Relaxed structures from a DFT study of the Si vacancy at the 90° Shockley partial in Si (Fd-3m)

They can include metastable forms and reference structures, such as a clean host or a free molecule. Learned potentials proposed many of the starting structures, and made any amorphous part.

The defect in the dipole's cell (Si575, charge -2), relaxed in r2SCAN:
575
Lattice="18.8433 -18.9121 -0.0004 21.0148 18.9121 -0.0003 0 0 15.3992" pbc="T T T"
Si 16.432 -13.008 0.041
Si 23.078 -12.992 0.04
Si 18.652 -12.214 0.034
Si 25.252 -12.156 0.033
Si 11.926 -9.856 0.03
Si 14.165 -9.054 -0.001
Si 7.478 -6.652 0.046
Si 9.709 -5.783 0.044
Si 32.936 6.654 0.048
Si 26.257 9.061 0.001
Si 28.497 9.86 0.031
Si 21.75 12.213 0.029
Si 17.323 13.013 0.021
Si 23.966 13.002 0.04
Si 20.994 -16.153 0.091
Si 16.513 -15.371 0.076
Si 9.7 -3.366 0.062
Si 31.788 -2.84 0.092
Si 5.062 -2.746 0.097
Si 37.817 -0.403 0.12
Si 35.486 0.363 0.132
Si 35.304 2.736 0.083
Si 8.644 2.895 0.121
Si 30.698 3.378 0.082
Si 4.33 3.567 0.093
Si 30.705 5.794 0.054
Si 17.209 15.365 0.067
Si 23.864 15.362 0.078
Si 19.388 16.166 0.07
Si 4.72 -0.391 0.239
Si 2.459 0.4 0.171
Si 9.096 0.614 0.511
Si 31.255 -0.594 0.629
Si 11.363 0.618 1.446
Si 29.019 -0.626 1.527
Si 15.763 -0.396 1.707
Si 24.68 0.411 1.734
Si 26.366 -5.932 1.849
Si 26.426 -3.598 1.82
Si 13.156 -3.472 1.829
Si 19.914 -3.541 1.833
Si 28.633 -2.914 1.804
Si 15.459 -2.742 1.826
Si 22.153 -2.735 1.823
Si 22.425 -0.384 1.777
Si 18.027 0.39 1.766
Si 18.293 2.741 1.82
Si 24.97 2.757 1.843
Si 11.775 2.904 1.788
Si 20.529 3.546 1.834
Si 13.99 3.595 1.807
Si 14.051 5.936 1.841
Si 21.94 -9.85 1.917
Si 15.291 -9.843 1.928
Si 28.52 -9.796 1.866
Si 17.523 -9.058 1.917
Si 24.137 -9.042 1.907
Si 30.74 -6.785 1.86
Si 17.563 -6.694 1.878
Si 24.162 -6.699 1.87
Si 32.914 -5.968 1.944
Si 13.089 -5.854 1.881
Si 19.798 -5.901 1.869
Si 27.261 3.5 1.86
Si 20.635 5.905 1.867
Si 27.333 5.876 1.898
Si 16.255 6.714 1.856
Si 22.867 6.7 1.88
Si 9.684 6.799 1.861
Si 16.271 9.064 1.881
Si 22.9 9.064 1.914
Si 11.904 9.811 1.865
Si 18.472 9.856 1.905
Si 25.131 9.852 1.929
Si 18.429 12.211 1.939
Si 17.664 -16.151 2.006
Si 19.867 -15.359 2.006
Si 13.081 -13.022 1.979
Si 19.771 -13.002 1.964
Si 15.308 -12.215 1.964
Si 21.971 -12.205 1.958
Si 10.814 -9.026 1.958
Si 10.83 -6.619 1.958
Si 6.32 -5.882 1.976
Si 32.855 -3.636 2
Si 6.246 -3.509 2.008
Si 34.983 -2.756 2.021
Si 8.468 -2.644 2.022
Si 38.932 0.394 2.046
Si 31.94 2.664 2.043
Si 5.431 2.768 2.027
Si 34.162 3.518 2.013
Si 7.562 3.659 2.033
Si 7.505 5.991 1.964
Si 29.593 6.633 1.969
Si 29.609 9.037 1.961
Si 25.107 12.223 1.959
Si 20.627 13.008 1.953
Si 20.515 15.365 1.99
Si 22.714 16.154 2.003
Si 1.352 -0.402 2.067
Si 34.584 -0.412 2.178
Si 5.796 0.419 2.183
Si 8.079 -0.306 2.371
Si 32.321 0.337 2.44
Si 12.39 -0.3 3.441
Si 28.035 0.316 3.498
Si 25.751 -0.395 3.637
Si 14.687 0.402 3.612
Si 29.648 -3.746 3.747
Si 25.427 -2.741 3.738
Si 12.035 -2.644 3.747
Si 19.099 -0.4 3.703
Si 21.352 0.409 3.71
Si 15.001 2.749 3.726
Si 17.224 3.538 3.747
Si 10.771 3.752 3.738
Si 18.635 -9.845 3.847
Si 25.222 -9.827 3.837
Si 20.85 -9.051 3.838
Si 27.42 -9.051 3.794
Si 14.202 -6.669 3.811
Si 20.886 -6.692 3.801
Si 27.426 -6.73 3.778
Si 29.645 -6.051 3.776
Si 16.457 -5.903 3.799
Si 23.1 -5.887 3.792
Si 16.563 -3.54 3.757
Si 23.207 -3.53 3.758
Si 18.825 -2.752 3.756
Si 28.392 2.663 3.769
Si 21.613 2.761 3.761
Si 23.87 3.553 3.771
Si 17.324 5.898 3.778
Si 23.972 5.916 3.805
Si 10.777 6.058 3.775
Si 12.997 6.737 3.774
Si 19.541 6.695 3.795
Si 26.223 6.688 3.824
Si 13.001 9.058 3.79
Si 19.57 9.054 3.825
Si 15.198 9.834 3.822
Si 21.785 9.851 3.84
Si 20.99 -16.155 3.937
Si 16.54 -15.354 3.933
Si 16.446 -12.994 3.894
Si 23.075 -12.995 3.889
Si 18.662 -12.206 3.886
Si 25.249 -12.161 3.883
Si 11.928 -9.852 3.883
Si 14.168 -9.051 3.851
Si 7.476 -6.649 3.899
Si 9.709 -5.782 3.895
Si 9.699 -3.365 3.913
Si 31.775 -2.877 3.946
Si 5.062 -2.745 3.941
Si 30.723 3.381 3.941
Si 4.326 3.564 3.94
Si 30.713 5.797 3.907
Si 32.944 6.661 3.903
Si 26.255 9.067 3.854
Si 28.495 9.864 3.885
Si 15.168 12.167 3.859
Si 21.75 12.213 3.872
Si 17.341 12.998 3.876
Si 23.965 13.003 3.886
Si 17.243 15.35 3.929
Si 23.865 15.363 3.92
Si 19.416 16.16 3.933
Si 37.928 -0.396 4.016
Si 2.447 0.397 3.999
Si 35.342 2.756 3.95
Si 8.641 2.892 3.971
Si 4.712 -0.391 4.074
Si 35.674 0.399 4.069
Si 31.334 -0.608 4.426
Si 9.091 0.612 4.362
Si 29.074 -0.613 5.336
Si 11.358 0.616 5.298
Si 15.767 -0.395 5.562
Si 22.433 -0.385 5.63
Si 18.032 0.393 5.628
Si 24.691 0.408 5.587
Si 11.773 2.902 5.64
Si 28.518 -9.801 5.717
Si 30.738 -6.788 5.71
Si 17.563 -6.694 5.73
Si 24.167 -6.693 5.721
Si 13.09 -5.853 5.733
Si 19.796 -5.901 5.723
Si 26.373 -5.923 5.7
Si 26.44 -3.584 5.668
Si 13.158 -3.472 5.68
Si 19.909 -3.541 5.688
Si 28.654 -2.9 5.653
Si 15.461 -2.741 5.678
Si 22.145 -2.734 5.681
Si 18.291 2.746 5.674
Si 24.979 2.755 5.688
Si 20.528 3.548 5.69
Si 27.276 3.492 5.699
Si 13.988 3.592 5.66
Si 14.051 5.933 5.697
Si 20.633 5.908 5.72
Si 27.339 5.87 5.741
Si 16.26 6.697 5.711
Si 22.865 6.702 5.734
Si 9.682 6.795 5.712
Si 16.283 9.04 5.742
Si 11.902 9.808 5.714
Si 13.085 -13.025 5.833
Si 19.779 -12.996 5.817
Si 15.311 -12.215 5.816
Si 21.978 -12.2 5.81
Si 15.292 -9.844 5.78
Si 21.944 -9.846 5.768
Si 17.524 -9.058 5.769
Si 10.815 -9.026 5.811
Si 24.141 -9.037 5.759
Si 10.831 -6.619 5.81
Si 32.92 -5.99 5.791
Si 6.316 -5.877 5.826
Si 32.862 -3.661 5.845
Si 7.502 5.987 5.815
Si 29.599 6.627 5.824
Si 29.611 9.034 5.812
Si 22.897 9.067 5.766
Si 18.48 9.844 5.755
Si 25.128 9.855 5.781
Si 18.448 12.195 5.789
Si 25.103 12.226 5.811
Si 20.642 13 5.805
Si 20.542 15.356 5.843
Si 17.683 -16.145 5.865
Si 19.88 -15.352 5.86
Si 6.241 -3.505 5.858
Si 34.991 -2.77 5.862
Si 8.464 -2.642 5.871
Si 1.405 -0.4 5.932
Si 39.02 0.408 5.925
Si 31.952 2.645 5.903
Si 5.426 2.766 5.877
Si 34.17 3.513 5.872
Si 7.559 3.656 5.883
Si 22.734 16.153 5.856
Si 34.626 -0.422 6.022
Si 5.779 0.415 6.03
Si 8.067 -0.305 6.219
Si 32.358 0.311 6.278
Si 12.387 -0.302 7.289
Si 28.083 0.327 7.335
Si 25.792 -0.39 7.48
Si 14.682 0.401 7.462
Si 27.421 -9.048 7.644
Si 27.429 -6.728 7.627
Si 29.646 -6.047 7.625
Si 23.107 -5.882 7.644
Si 29.662 -3.743 7.597
Si 16.565 -3.539 7.611
Si 23.218 -3.525 7.608
Si 18.83 -2.75 7.613
Si 25.44 -2.732 7.587
Si 12.032 -2.644 7.596
Si 19.12 -0.4 7.562
Si 21.385 0.404 7.577
Si 15.001 2.747 7.577
Si 28.41 2.669 7.61
Si 21.622 2.758 7.613
Si 17.223 3.539 7.602
Si 23.881 3.545 7.622
Si 10.769 3.755 7.589
Si 17.324 5.897 7.637
Si 10.777 6.061 7.627
Si 12.995 6.745 7.626
Si 19.54 6.697 7.649
Si 12.999 9.068 7.645
Si 16.449 -12.998 7.746
Si 23.076 -12.994 7.742
Si 18.664 -12.206 7.738
Si 25.251 -12.159 7.735
Si 11.929 -9.859 7.734
Si 18.637 -9.845 7.699
Si 25.224 -9.825 7.688
Si 14.167 -9.054 7.702
Si 20.853 -9.049 7.69
Si 14.202 -6.671 7.663
Si 20.891 -6.689 7.653
Si 7.475 -6.647 7.746
Si 16.458 -5.903 7.652
Si 9.707 -5.78 7.744
Si 23.975 5.91 7.655
Si 26.228 6.68 7.671
Si 19.571 9.055 7.682
Si 26.255 9.062 7.702
Si 15.202 9.827 7.67
Si 21.785 9.852 7.695
Si 28.494 9.867 7.731
Si 15.178 12.156 7.706
Si 21.752 12.213 7.731
Si 17.353 12.982 7.717
Si 23.966 13.003 7.742
Si 20.994 -16.154 7.794
Si 16.54 -15.358 7.786
Si 9.697 -3.363 7.762
Si 31.801 -2.91 7.785
Si 5.062 -2.744 7.798
Si 35.347 2.74 7.806
Si 8.64 2.893 7.822
Si 30.745 3.347 7.817
Si 4.329 3.565 7.794
Si 30.717 5.771 7.758
Si 32.942 6.65 7.756
Si 17.267 15.328 7.758
Si 23.866 15.363 7.781
Si 19.431 16.155 7.772
Si 4.719 -0.39 7.942
Si 37.958 -0.399 7.852
Si 2.458 0.399 7.877
Si 35.715 0.389 7.904
Si 9.089 0.612 8.208
Si 31.411 -0.639 8.281
Si 11.357 0.616 9.146
Si 29.151 -0.597 9.169
Si 15.763 -0.396 9.409
Si 26.382 -5.91 9.548
Si 26.457 -3.573 9.514
Si 13.156 -3.472 9.529
Si 19.924 -3.539 9.541
Si 28.666 -2.866 9.492
Si 15.459 -2.741 9.528
Si 22.166 -2.731 9.537
Si 22.492 -0.386 9.497
Si 18.026 0.392 9.471
Si 24.784 0.396 9.469
Si 18.293 2.743 9.523
Si 24.995 2.751 9.54
Si 11.773 2.902 9.489
Si 20.53 3.549 9.538
Si 27.287 3.481 9.547
Si 13.988 3.593 9.508
Si 14.051 5.933 9.545
Si 15.287 -9.856 9.629
Si 21.948 -9.844 9.62
Si 28.521 -9.79 9.568
Si 17.52 -9.062 9.619
Si 24.145 -9.031 9.609
Si 30.741 -6.762 9.567
Si 17.565 -6.696 9.581
Si 24.177 -6.687 9.572
Si 32.933 -5.998 9.633
Si 13.089 -5.853 9.582
Si 19.801 -5.9 9.574
Si 20.634 5.908 9.571
Si 27.343 5.864 9.591
Si 16.257 6.707 9.567
Si 22.867 6.701 9.583
Si 9.684 6.803 9.564
Si 16.277 9.053 9.602
Si 22.899 9.065 9.616
Si 11.9 9.829 9.57
Si 18.476 9.851 9.612
Si 25.13 9.852 9.63
Si 17.676 -16.153 9.72
Si 19.875 -15.356 9.713
Si 13.071 -13.067 9.681
Si 19.777 -12.999 9.67
Si 15.297 -12.234 9.664
Si 21.977 -12.199 9.662
Si 10.814 -9.024 9.657
Si 10.83 -6.618 9.658
Si 6.318 -5.88 9.677
Si 32.881 -3.679 9.695
Si 6.244 -3.507 9.712
Si 35.02 -2.804 9.68
Si 8.465 -2.643 9.723
Si 5.431 2.769 9.729
Si 34.133 3.455 9.72
Si 7.562 3.661 9.735
Si 7.506 5.993 9.666
Si 29.596 6.637 9.656
Si 29.609 9.039 9.655
Si 18.438 12.204 9.65
Si 25.106 12.223 9.662
Si 20.634 13.003 9.661
Si 20.526 15.359 9.703
Si 22.722 16.154 9.714
Si 34.673 -0.466 9.823
Si 1.38 -0.4 9.8
Si 38.976 0.396 9.803
Si 31.951 2.474 9.769
Si 5.792 0.42 9.888
Si 8.076 -0.305 10.072
Si 32.406 0.02 10.261
Si 12.387 -0.301 11.138
Si 28.308 0.3 11.264
Si 14.682 0.401 11.31
Si 29.787 -3.575 11.424
Si 25.479 -2.73 11.448
Si 12.033 -2.644 11.446
Si 19.11 -0.401 11.399
Si 25.928 -0.403 11.37
Si 21.369 0.406 11.403
Si 15 2.747 11.426
Si 17.223 3.539 11.45
Si 10.771 3.755 11.438
Si 18.634 -9.85 11.548
Si 25.245 -9.8 11.537
Si 14.166 -9.054 11.548
Si 20.851 -9.049 11.539
Si 27.443 -9.003 11.493
Si 14.202 -6.672 11.51
Si 20.897 -6.688 11.502
Si 27.476 -6.668 11.473
Si 16.456 -5.904 11.499
Si 23.116 -5.878 11.494
Si 29.689 -5.92 11.469
Si 16.563 -3.541 11.457
Si 23.244 -3.521 11.463
Si 18.826 -2.751 11.457
Si 31.874 -2.519 11.453
Si 28.425 2.668 11.464
Si 21.623 2.759 11.458
Si 23.883 3.548 11.466
Si 17.324 5.897 11.486
Si 23.976 5.911 11.503
Si 10.778 6.061 11.475
Si 12.996 6.743 11.474
Si 19.54 6.698 11.499
Si 26.229 6.679 11.518
Si 12.998 9.065 11.49
Si 19.57 9.057 11.533
Si 15.192 9.847 11.533
Si 21.785 9.852 11.545
Si 20.998 -16.15 11.644
Si 16.521 -15.373 11.635
Si 16.436 -13.011 11.595
Si 23.085 -12.983 11.592
Si 18.654 -12.212 11.588
Si 25.261 -12.141 11.584
Si 11.93 -9.855 11.579
Si 7.477 -6.65 11.597
Si 9.708 -5.782 11.594
Si 9.698 -3.364 11.613
Si 5.062 -2.745 11.649
Si 35.323 2.714 11.649
Si 30.728 3.391 11.589
Si 4.334 3.572 11.644
Si 30.718 5.799 11.581
Si 32.941 6.657 11.592
Si 26.257 9.06 11.551
Si 28.496 9.862 11.581
Si 15.155 12.183 11.576
Si 21.751 12.212 11.581
Si 17.336 12.996 11.582
Si 23.966 13.002 11.592
Si 17.23 15.343 11.627
Si 23.864 15.362 11.631
Si 19.405 16.157 11.637
Si 37.89 -0.405 11.742
Si 2.459 0.401 11.727
Si 8.642 2.893 11.672
Si 4.72 -0.39 11.791
Si 35.602 0.353 11.789
Si 9.092 0.613 12.062
Si 11.36 0.617 12.995
Si 29.358 -0.492 13.243
Si 15.763 -0.396 13.256
Si 22.457 -0.387 13.315
Si 18.027 0.392 13.316
Si 24.73 0.398 13.262
Si 11.774 2.903 13.338
Si 28.522 -9.786 13.412
Si 30.732 -6.756 13.391
Si 17.559 -6.701 13.428
Si 24.199 -6.668 13.419
Si 13.089 -5.854 13.43
Si 19.795 -5.905 13.42
Si 26.412 -5.878 13.398
Si 13.156 -3.473 13.378
Si 19.915 -3.544 13.383
Si 26.537 -3.53 13.371
Si 32.778 -3.506 13.437
Si 28.774 -2.798 13.367
Si 15.458 -2.742 13.375
Si 22.154 -2.734 13.374
Si 18.294 2.743 13.371
Si 24.989 2.748 13.384
Si 20.53 3.548 13.384
Si 27.285 3.482 13.395
Si 13.989 3.593 13.358
Si 14.051 5.934 13.394
Si 20.635 5.908 13.419
Si 27.341 5.863 13.439
Si 16.257 6.706 13.415
Si 22.867 6.702 13.43
Si 9.685 6.806 13.409
Si 16.275 9.052 13.449
Si 11.901 9.834 13.405
Si 13.048 -13.068 13.523
Si 19.779 -12.995 13.516
Si 15.283 -12.243 13.511
Si 21.98 -12.193 13.509
Si 15.279 -9.863 13.477
Si 21.955 -9.836 13.466
Si 17.514 -9.069 13.467
Si 10.815 -9.027 13.505
Si 24.155 -9.018 13.456
Si 10.83 -6.62 13.506
Si 6.318 -5.881 13.527
Si 32.876 -5.875 13.46
Si 34.95 -2.748 13.545
Si 7.507 5.995 13.514
Si 29.599 6.625 13.505
Si 29.611 9.031 13.506
Si 22.9 9.065 13.465
Si 18.474 9.853 13.462
Si 25.131 9.852 13.479
Si 18.434 12.207 13.5
Si 25.106 12.223 13.511
Si 20.632 13.002 13.51
Si 17.674 -16.15 13.564
Si 19.874 -15.352 13.56
Si 6.244 -3.508 13.561
Si 8.466 -2.643 13.572
Si 34.299 -0.462 13.626
Si 1.38 -0.402 13.645
Si 38.978 0.401 13.641
Si 31.839 2.597 13.558
Si 5.432 2.769 13.578
Si 34.103 3.451 13.552
Si 7.563 3.662 13.584
Si 20.522 15.357 13.551
Si 22.719 16.152 13.562
Si 5.792 0.419 13.737
Si 31.743 0.209 13.835
Si 8.076 -0.305 13.923
Si 12.388 -0.302 14.986
Si 28.032 0.329 15.069
Si 19.108 -0.401 15.245
Si 25.754 -0.394 15.192
Si 14.683 0.401 15.158
Si 21.366 0.406 15.245
Si 27.425 -9.042 15.342
Si 20.891 -6.692 15.347
Si 27.436 -6.72 15.327
Si 29.654 -6.044 15.325
Si 16.455 -5.904 15.347
Si 23.108 -5.885 15.337
Si 29.676 -3.74 15.31
Si 16.562 -3.54 15.305
Si 23.224 -3.529 15.299
Si 18.826 -2.752 15.304
Si 25.451 -2.738 15.277
Si 12.033 -2.645 15.295
Si 15.002 2.747 15.275
Si 28.375 2.67 15.339
Si 21.62 2.758 15.306
Si 17.224 3.537 15.298
Si 23.879 3.547 15.312
Si 10.772 3.757 15.287
Si 17.325 5.895 15.334
Si 10.778 6.065 15.322
Si 12.996 6.749 15.319
Si 19.541 6.697 15.347
Si 12.996 9.074 15.332
Si 18.632 -9.851 15.395
Si 25.228 -9.821 15.386
Si 20.849 -9.052 15.385
Si 14.2 -6.672 15.359
Si 23.976 5.911 15.351
Si 26.229 6.68 15.366
Si 19.57 9.056 15.381
Si 15.183 9.874 15.36
Si 21.785 9.852 15.394
Si 15.136 12.223 15.38
